Relaxed structures from a DFT study of interstitial Ni at the As core of the 90° Shockley partial in GaAs (F-43m)

They can include metastable forms and reference structures, such as a clean host or a free molecule. Learned potentials proposed many of the starting structures, and made any amorphous part.

The defect in the dipole's cell (As288Ga288Ni, charge -3, net moment 1 μB), relaxed in r2SCAN:
577
Lattice="19.6274 -19.6999 0.0151 21.968 19.6999 -0.0305 0 0 16.0337" pbc="T T T"
As 20.448 -16.826 0.037
Ga 22.731 -15.993 0.029
As 15.683 -13.54 0.02
As 22.631 -13.535 0.018
Ga 18 -12.715 0.021
Ga 24.911 -12.671 0.007
As 10.978 -10.262 0.02
As 17.968 -10.252 0.015
As 24.883 -10.229 0.003
Ga 20.287 -9.434 0.012
As 20.319 -6.976 0.011
As 27.207 -6.98 -0.001
Ga 29.518 -6.187 0.011
Ga 8.594 -6.118 0.021
Ga 15.695 -6.141 0.006
Ga 22.637 -6.15 0.007
As 8.503 -3.661 0.025
As 15.82 -3.684 0.001
As 22.754 -3.692 0.007
As 29.577 -3.738 0.002
Ga 3.821 -2.871 0.032
Ga 18.178 -2.867 0.007
Ga 25.079 -2.864 0.001
As 18.518 -0.423 0.007
As 38.276 -0.438 -0.002
Ga 20.842 0.42 -0.001
As 35.464 2.803 0.009
As 21.132 2.871 0
As 14.356 3.005 -0.007
Ga 23.469 3.7 -0.002
Ga 37.764 3.694 0.008
Ga 16.637 3.759 0
As 30.609 6.069 -0.017
As 16.709 6.193 -0.002
As 23.581 6.159 -0.004
Ga 32.942 6.94 -0.012
Ga 19.003 7 -0.003
Ga 25.915 6.968 -0.002
As 19.022 9.445 -0.001
As 25.947 9.432 -0.003
Ga 14.436 10.21 -0.002
Ga 21.322 10.264 -0.003
Ga 28.274 10.256 0.002
As 14.414 12.639 0.017
As 21.286 12.715 0
As 28.246 12.722 -0.005
Ga 16.697 13.471 -0.014
Ga 23.588 13.539 -0.002
As 23.488 15.992 0.001
Ga 18.868 16.797 -0.008
Ga 31.907 -3.031 0.142
As 3.499 -0.417 0.113
Ga 1.173 0.419 0.077
Ga 7.915 0.399 0.067
Ga 13.876 0.625 0.277
As 32.53 -0.669 0.646
Ga 11.638 0.616 1.311
As 34.751 -0.635 1.82
Ga 12.173 -6.053 1.948
As 12.234 -3.569 1.858
As 10.967 2.937 1.901
Ga 8.706 7.02 1.949
As 16.992 -16.825 2.037
Ga 19.289 -15.99 2.037
As 19.172 -13.535 2.024
As 26.05 -13.502 1.995
Ga 14.468 -12.755 2.021
Ga 21.476 -12.714 2.019
As 14.464 -10.267 2.014
As 21.441 -10.257 2.013
As 28.306 -10.252 1.99
Ga 30.614 -9.491 2
Ga 9.816 -9.398 2.027
Ga 16.796 -9.437 2.02
Ga 23.743 -9.424 2.01
As 30.603 -7.07 2.008
As 16.833 -6.967 2.024
As 23.772 -6.974 2.007
As 9.826 -6.903 2.019
Ga 19.17 -6.152 2.017
Ga 26.08 -6.154 2.001
As 5.033 -3.675 2.042
As 19.294 -3.692 2.021
As 26.182 -3.702 1.999
Ga 35.137 -3.051 2.011
Ga 21.633 -2.857 2.008
Ga 28.502 -2.906 2.01
Ga 14.675 -2.808 1.984
As 21.957 -0.41 1.999
As 28.79 -0.449 1.953
Ga 17.486 0.415 2.034
Ga 24.325 0.416 1.966
Ga 39.297 0.418 2.022
As 31.708 2.78 2.037
As 4.248 2.871 2.017
As 17.709 2.873 2.005
As 24.639 2.866 1.985
Ga 34.158 3.55 1.993
Ga 27.027 3.648 1.991
Ga 20.015 3.703 2.007
Ga 6.497 3.758 1.971
Ga 13.209 3.827 1.97
As 27.092 6.125 1.99
As 34.104 6.062 1.99
As 13.271 6.244 1.999
As 20.125 6.159 2.003
Ga 29.447 6.92 2.003
Ga 15.575 6.994 2.003
Ga 22.438 6.984 2.003
As 15.581 9.426 2.009
As 22.472 9.443 2.004
As 29.465 9.417 1.996
Ga 17.87 10.251 2.007
Ga 24.789 10.266 2.003
As 17.83 12.694 2.011
As 24.764 12.727 2.005
Ga 20.116 13.526 2.004
Ga 27.081 13.564 2.007
As 20.011 15.975 2.005
Ga 22.289 16.814 2.001
As 21.988 19.272 2.016
Ga 32.909 -6.34 2.069
As 32.9 -3.938 2.137
Ga 7.35 -2.794 2.076
As 15.199 -0.398 2.063
Ga 4.678 0.424 2.096
As 7.056 -0.338 2.22
Ga 31.098 0.384 2.259
As 11.75 -0.36 3.638
Ga 11.187 -2.75 3.919
Ga 9.859 3.807 3.932
As 9.848 6.236 3.944
As 20.448 -16.828 4.039
Ga 22.735 -15.996 4.036
As 15.673 -13.553 4.024
As 22.622 -13.543 4.023
Ga 17.992 -12.726 4.025
Ga 24.911 -12.715 4.014
As 10.98 -10.27 4.024
As 17.967 -10.264 4.019
As 24.867 -10.269 4.011
Ga 27.162 -9.46 3.999
Ga 13.3 -9.395 4.009
Ga 20.285 -9.442 4.016
As 20.322 -6.984 4.013
As 27.16 -7.029 4.005
As 13.318 -6.902 3.987
Ga 29.464 -6.275 4.007
Ga 15.672 -6.111 4.025
Ga 22.637 -6.15 4.009
Ga 8.674 -6.009 4.031
As 29.483 -3.866 4.01
As 22.755 -3.697 4.002
As 15.766 -3.644 4.035
As 8.702 -3.5 4.04
Ga 3.787 -2.879 4.033
Ga 25.075 -2.867 4.001
Ga 18.147 -2.849 4.021
As 3.455 -0.423 4.038
As 25.38 -0.422 3.987
As 38.105 -0.434 3.963
Ga 27.737 0.34 4.028
Ga 1.131 0.414 4.034
Ga 14.046 0.399 4.049
Ga 20.846 0.418 4.025
Ga 35.712 0.38 3.981
As 28.156 2.805 4.012
As 35.41 2.836 3.998
As 14.28 2.874 3.958
As 21.15 2.87 4.002
As 7.579 2.999 4
Ga 16.574 3.691 4.001
Ga 23.493 3.693 3.995
Ga 37.741 3.681 3.995
As 16.678 6.146 4.009
As 30.596 6.091 4.034
As 23.599 6.158 3.998
Ga 32.941 6.93 4.002
Ga 12.138 7.025 4.001
Ga 18.979 6.972 4.007
Ga 25.936 6.974 3.995
As 12.13 9.446 4.003
As 19.006 9.425 4.012
As 25.973 9.447 3.998
Ga 14.443 10.197 4.028
Ga 21.306 10.254 4.007
Ga 28.306 10.286 3.998
As 21.269 12.708 4.011
As 28.31 12.774 3.999
Ga 16.683 13.497 4.026
Ga 23.57 13.531 4.005
As 23.46 15.985 4.007
Ga 18.844 16.813 4.005
As 36.225 -3.761 4.064
Ga 31.752 -3.054 4.104
As 18.498 -0.405 4.078
Ga 30.57 3.599 4.057
As 14.423 12.613 4.058
Ga 8.085 0.612 4.304
As 31.349 -0.686 4.379
Ga 10.318 0.607 5.34
As 28.951 -0.535 5.93
As 10.945 2.93 5.913
As 16.961 -16.831 6.035
Ga 19.267 -16.005 6.036
As 19.161 -13.546 6.032
As 26.046 -13.503 6.031
Ga 14.5 -12.718 6.029
Ga 21.466 -12.725 6.028
As 21.429 -10.268 6.023
As 28.307 -10.258 6
As 14.479 -10.244 6.01
Ga 30.608 -9.469 6.02
Ga 9.818 -9.403 6.029
Ga 16.809 -9.43 6.021
Ga 23.73 -9.436 6.012
As 30.595 -7.051 6.023
As 16.845 -6.969 6.014
As 23.752 -6.988 6.014
As 9.827 -6.908 6.032
Ga 19.178 -6.155 6.016
Ga 26.057 -6.175 6.009
Ga 12.171 -6.055 6.011
As 5.007 -3.705 6.023
As 19.302 -3.7 6.009
As 26.135 -3.734 6.007
As 12.223 -3.567 6.01
Ga 21.639 -2.868 6.007
Ga 28.426 -2.903 5.983
Ga 35.044 -2.893 6.049
Ga 7.31 -2.815 6.022
As 21.958 -0.421 6.011
As 34.773 -0.441 6.033
Ga 24.283 0.417 5.993
Ga 39.23 0.405 6.002
As 4.24 2.875 6.027
As 17.686 2.867 6.01
As 24.621 2.868 6.003
Ga 13.233 3.725 5.974
Ga 20.006 3.687 6
Ga 26.996 3.674 5.998
Ga 34.216 3.655 6.038
Ga 6.5 3.758 6.027
As 20.122 6.148 6.006
As 27.082 6.145 6.006
As 34.149 6.132 6.008
As 13.258 6.172 5.992
Ga 8.709 7.009 5.964
Ga 15.556 6.972 6.017
Ga 22.437 6.973 6
Ga 29.43 6.957 6.025
As 15.573 9.41 6.036
As 22.47 9.432 6.005
As 29.459 9.44 6.011
Ga 17.863 10.246 6.018
Ga 24.786 10.253 6.001
As 17.825 12.691 6.03
As 24.754 12.712 6.002
Ga 20.107 13.539 6.013
Ga 27.069 13.54 5.997
As 20.002 15.992 6.017
Ga 22.283 16.825 6.01
As 21.975 19.284 6.003
Ga 32.894 -6.273 6.061
As 32.845 -3.864 6.101
Ga 14.631 -2.78 6.061
As 6.763 -0.403 6.103
Ga 4.485 0.412 6.069
Ga 17.308 0.422 6.075
As 31.878 2.807 6.05
As 14.916 -0.329 6.202
Ga 32.412 0.387 6.213
As 10.205 -0.387 7.644
Ga 10.814 -2.776 7.919
Ga 27.738 0.332 7.88
Ga 9.874 3.78 7.932
As 20.435 -16.831 8.042
Ga 22.721 -16.001 8.039
As 15.682 -13.54 8.037
As 22.62 -13.545 8.032
Ga 17.996 -12.717 8.037
Ga 24.899 -12.685 8.022
As 10.978 -10.266 8.037
As 17.965 -10.254 8.031
As 24.864 -10.248 8.019
Ga 13.31 -9.423 8.018
Ga 20.282 -9.438 8.028
Ga 27.165 -9.45 8.003
As 20.311 -6.981 8.027
As 27.166 -7.018 8.012
As 13.349 -6.947 7.994
Ga 22.627 -6.157 8.02
Ga 29.464 -6.235 8.021
Ga 8.596 -6.12 8.037
Ga 15.696 -6.142 8.021
As 29.465 -3.82 7.994
As 8.505 -3.662 8.041
As 15.82 -3.685 8.016
As 22.734 -3.703 8.02
Ga 3.817 -2.869 8.04
Ga 18.18 -2.87 8.02
Ga 25.05 -2.871 8.004
As 18.516 -0.426 8.018
As 25.361 -0.43 7.994
As 38.179 -0.427 8.033
Ga 20.838 0.416 8.002
As 28.136 2.797 7.995
As 35.446 2.815 8.023
As 7.634 2.881 8.007
As 21.126 2.867 8.007
As 14.358 3.005 8.01
Ga 30.548 3.554 8.022
Ga 23.461 3.695 7.996
Ga 37.743 3.691 8.018
Ga 16.64 3.756 8.017
As 30.599 6.068 8.014
As 9.843 6.213 7.964
As 16.711 6.191 8.02
As 23.582 6.155 8.008
Ga 32.939 6.934 8.016
Ga 12.14 6.998 7.992
Ga 19.005 6.997 8.012
Ga 25.916 6.97 8.006
As 12.132 9.427 7.999
As 19.024 9.443 8.017
As 25.948 9.433 8.01
Ga 14.426 10.238 8.036
Ga 21.322 10.267 8.009
Ga 28.275 10.254 8.015
As 21.283 12.719 8.011
As 28.249 12.72 8.011
Ga 16.662 13.53 8.023
Ga 23.585 13.542 8.008
As 23.483 15.995 8.006
Ga 18.824 16.819 8.02
As 36.189 -3.73 8.051
Ga 31.725 -2.994 8.086
As 3.472 -0.417 8.108
Ga 35.814 0.333 8.119
Ga 1.133 0.411 8.056
Ga 7.917 0.399 8.082
As 14.39 12.672 8.07
As 32.239 -0.685 8.328
Ga 13.88 0.625 8.292
Ga 11.641 0.616 9.328
As 12.236 -3.57 9.875
As 10.969 2.938 9.919
As 16.985 -16.827 10.046
Ga 19.279 -15.995 10.047
As 19.171 -13.538 10.039
As 26.05 -13.502 10.01
Ga 14.488 -12.731 10.042
Ga 21.472 -12.72 10.035
As 14.474 -10.25 10.032
As 21.433 -10.265 10.03
As 28.309 -10.248 10.004
Ga 30.62 -9.48 10.016
Ga 9.818 -9.4 10.043
Ga 16.803 -9.427 10.038
Ga 23.733 -9.437 10.028
As 30.607 -7.058 10.015
As 16.835 -6.961 10.042
As 23.752 -6.989 10.025
As 9.827 -6.904 10.037
Ga 19.17 -6.152 10.034
Ga 26.056 -6.18 10.016
Ga 12.174 -6.054 9.965
As 19.287 -3.694 10.04
As 26.125 -3.735 10.013
Ga 28.429 -2.953 9.998
Ga 21.623 -2.863 10.026
Ga 14.676 -2.81 10.001
As 28.674 -0.514 9.957
As 21.905 -0.413 10.03
Ga 17.488 0.41 10.05
Ga 24.248 0.415 9.991
Ga 39.312 0.413 10.018
As 31.815 2.82 10.018
As 4.243 2.871 10.028
As 17.711 2.868 10.02
As 24.59 2.864 10
Ga 34.231 3.591 10.035
Ga 20.015 3.697 10.019
Ga 26.959 3.663 9.981
Ga 6.495 3.757 9.985
Ga 13.211 3.829 9.988
As 27.078 6.136 10.009
As 34.136 6.091 10.014
As 13.271 6.247 10.016
As 20.128 6.154 10.016
Ga 29.435 6.93 10.014
Ga 8.707 7.023 9.965
Ga 15.575 6.999 10.022
Ga 22.439 6.984 10.013
As 15.581 9.433 10.03
As 22.474 9.443 10.015
As 29.462 9.423 10.018
Ga 17.87 10.26 10.018
Ga 24.789 10.269 10.014
As 17.829 12.703 10.016
As 24.764 12.73 10.015
Ga 20.115 13.533 10.014
Ga 27.081 13.566 10.019
As 20.012 15.979 10.008
Ga 22.289 16.814 10.007
As 22 19.272 10.016
Ga 32.878 -6.198 10.1
As 32.836 -3.768 10.13
As 5.032 -3.672 10.052
Ga 7.349 -2.792 10.088
Ga 35.082 -2.806 10.053
As 15.2 -0.4 10.079
As 34.627 -0.421 10.094
Ga 30.984 0.302 10.07
Ga 4.665 0.423 10.095
As 7.048 -0.337 10.229
As 11.751 -0.361 11.654
Ga 11.187 -2.75 11.935
Ga 27.646 0.372 11.942
Ga 35.977 0.374 11.903
Ga 30.461 3.672 11.936
Ga 9.859 3.811 11.948
Ga 22.731 -15.997 12.05
As 15.697 -13.536 12.042
As 22.623 -13.544 12.039
Ga 18.007 -12.714 12.043
Ga 24.912 -12.717 12.029
As 10.98 -10.268 12.045
As 17.974 -10.254 12.038
As 24.867 -10.272 12.028
Ga 27.163 -9.465 12.014
Ga 13.303 -9.392 12.028
Ga 20.29 -9.438 12.035
As 20.321 -6.982 12.033
As 27.158 -7.035 12.02
As 13.317 -6.901 12.006
Ga 29.468 -6.301 12.017
Ga 22.634 -6.153 12.029
Ga 15.672 -6.111 12.044
Ga 8.672 -6.006 12.047
As 29.447 -3.89 12.003
As 22.743 -3.7 12.028
As 36.242 -3.739 12.015
Ga 3.791 -2.879 12.045
Ga 18.144 -2.851 12.043
Ga 25.061 -2.876 12.019
As 3.467 -0.422 12.048
As 25.321 -0.424 12.01
Ga 1.149 0.417 12.036
Ni 31.406 1.533 11.979
As 28.076 2.825 12.001
As 35.478 2.828 12.033
As 14.282 2.873 11.975
As 21.137 2.871 12.025
As 7.577 3.002 12.015
Ga 16.578 3.686 12.018
Ga 23.472 3.702 12.013
Ga 37.766 3.701 12.019
As 16.682 6.14 12.021
As 9.85 6.241 11.961
As 23.591 6.165 12.016
Ga 32.971 6.932 12.02
Ga 12.14 7.032 12.018
Ga 18.982 6.968 12.019
Ga 25.925 6.987 12.01
As 19.012 9.419 12.016
As 12.133 9.457 12.02
As 25.968 9.458 12.015
Ga 14.438 10.233 12.033
Ga 21.311 10.253 12.019
Ga 28.302 10.294 12.017
As 14.42 12.662 12.049
As 21.275 12.706 12.018
As 28.307 12.781 12.016
Ga 16.691 13.524 12.023
Ga 23.574 13.532 12.018
As 23.465 15.985 12.015
Ga 18.875 16.817 12.021
As 20.444 -16.827 12.052
As 15.764 -3.644 12.054
As 8.7 -3.497 12.055
Ga 31.663 -2.985 12.146
As 18.484 -0.407 12.106
As 38.302 -0.428 12.056
Ga 14.047 0.398 12.067
Ga 20.824 0.42 12.06
As 30.602 6.116 12.058
Ga 8.078 0.613 12.316
As 31.143 -0.596 12.855
Ga 10.313 0.606 13.352
As 28.831 -0.611 13.838
As 34.943 -0.468 13.941
As 10.943 2.929 13.928
As 26.049 -13.498 14.048
Ga 14.509 -12.714 14.041
Ga 21.475 -12.72 14.047
As 21.434 -10.264 14.041
As 14.483 -10.241 14.029
As 28.314 -10.248 14.018
Ga 30.617 -9.46 14.04
Ga 9.817 -9.4 14.047
Ga 16.812 -9.427 14.039
Ga 23.735 -9.437 14.031
As 16.847 -6.966 14.034
As 23.754 -6.99 14.034
As 30.612 -7.034 14.04
As 9.825 -6.905 14.049
Ga 19.179 -6.153 14.037
Ga 26.061 -6.194 14.028
Ga 12.169 -6.055 14.03
As 26.122 -3.753 14.031
As 5.005 -3.702 14.041
As 19.302 -3.698 14.033
As 12.221 -3.566 14.028
Ga 28.425 -3.013 14.004
Ga 21.638 -2.866 14.034
Ga 35.119 -2.922 14.018
Ga 7.308 -2.813 14.039
As 21.954 -0.418 14.042
Ga 24.276 0.427 14.024
Ga 39.383 0.427 14.04
As 4.238 2.878 14.044
As 17.686 2.866 14.031
As 24.6 2.876 14.024
Ga 34.271 3.649 14.028
Ga 13.232 3.723 13.989
Ga 20.005 3.69 14.026
Ga 26.961 3.689 14.006
Ga 6.5 3.76 14.045
As 34.162 6.128 14.03
As 13.258 6.171 14.006
As 20.12 6.151 14.025
As 27.071 6.155 14.02
Ga 8.712 7.015 13.982
Ga 15.557 6.97 14.022
Ga 22.435 6.976 14.021
Ga 29.419 6.963 14.048
As 15.577 9.408 14.028
As 22.469 9.434 14.023
As 29.456 9.444 14.028
Ga 17.871 10.236 14.021
Ga 24.785 10.256 14.022
As 17.843 12.678 14.015
As 24.753 12.714 14.021
Ga 20.125 13.526 14.027
Ga 27.068 13.543 14.016
As 20.031 15.976 14.024
Ga 22.309 16.82 14.029
As 22.078 19.285 14.05
As 16.988 -16.825 14.063
Ga 19.284 -15.996 14.062
As 19.173 -13.538 14.051
Ga 32.908 -6.245 14.065
As 32.88 -3.813 14.089
Ga 14.628 -2.78 14.081
As 6.762 -0.401 14.12
Ga 4.484 0.414 14.089
Ga 17.301 0.422 14.101
As 31.981 2.694 14.066
As 14.911 -0.329 14.223
Ga 32.702 0.347 14.453
As 10.203 -0.386 15.659
Ga 10.811 -2.775 15.936
Ga 27.847 0.393 15.94
Ga 9.873 3.778 15.948
Ga 13.31 -9.423 16.035
Ga 27.187 -9.423 16.023
As 13.348 -6.947 16.012
As 36.248 -3.796 16.015
As 25.456 -0.421 15.972
Ga 35.959 0.351 15.968
As 28.174 2.838 15.972
As 7.632 2.881 16.024
Ga 30.603 3.562 15.993
As 9.843 6.212 15.981
Ga 12.139 6.994 16.008
As 12.134 9.422 16.016
